Relaxed point defects in AlRe2 (I4/mmm)

Each is one defect in a periodic cell, named by the atoms that it adds and removes. Nearby atoms may have rearranged, and its site needn't be the most stable one. Unless it was free, the lattice is the bulk crystal's, which may come from another functional.

One interstitial H atom (Al12HRe24), relaxed in r2SCAN with the lattice free:
37
Lattice="5.9459 -5.9459 0 19.3272 -10.4024 -4.8399 19.3272 -10.4024 4.8398" pbc="T T T"
Re 29.704 -17.835 -3.206
Re 23.752 -14.858 -3.236
Re 20.79 -11.896 -3.236
Re 14.836 -8.919 -3.209
Re 31.19 -19.336 -1.651
Re 28.204 -16.349 -1.651
Re 22.269 -13.377 -1.656
Re 16.338 -10.405 -1.652
Re 19.298 -10.404 -1.713
Re 13.351 -7.419 -1.651
Re 37.127 -22.304 -1.623
Al 41.598 -23.78 -0.009
Al 35.637 -20.812 -0.009
Al 38.626 -20.806 -0.009
Al 29.695 -17.844 -0.009
Al 32.674 -17.849 -0.009
Al 23.712 -14.818 -0.009
Al 26.769 -14.825 -0.009
Al 17.764 -11.938 -0.009
Al 20.824 -11.93 -0.009
H 19.191 -10.419 -0.009
Al 11.867 -8.906 -0.009
Al 14.846 -8.91 -0.009
Al 8.904 -5.943 -0.009
Re 37.127 -22.304 1.606
Re 31.19 -19.336 1.633
Re 28.204 -16.349 1.633
Re 22.269 -13.377 1.639
Re 16.338 -10.405 1.634
Re 13.351 -7.419 1.634
Re 7.415 -4.449 1.607
Re 19.298 -10.404 1.696
Re 29.704 -17.835 3.189
Re 23.752 -14.858 3.219
Re 26.742 -14.852 3.216
Re 20.79 -11.897 3.219
Re 14.836 -8.919 3.191
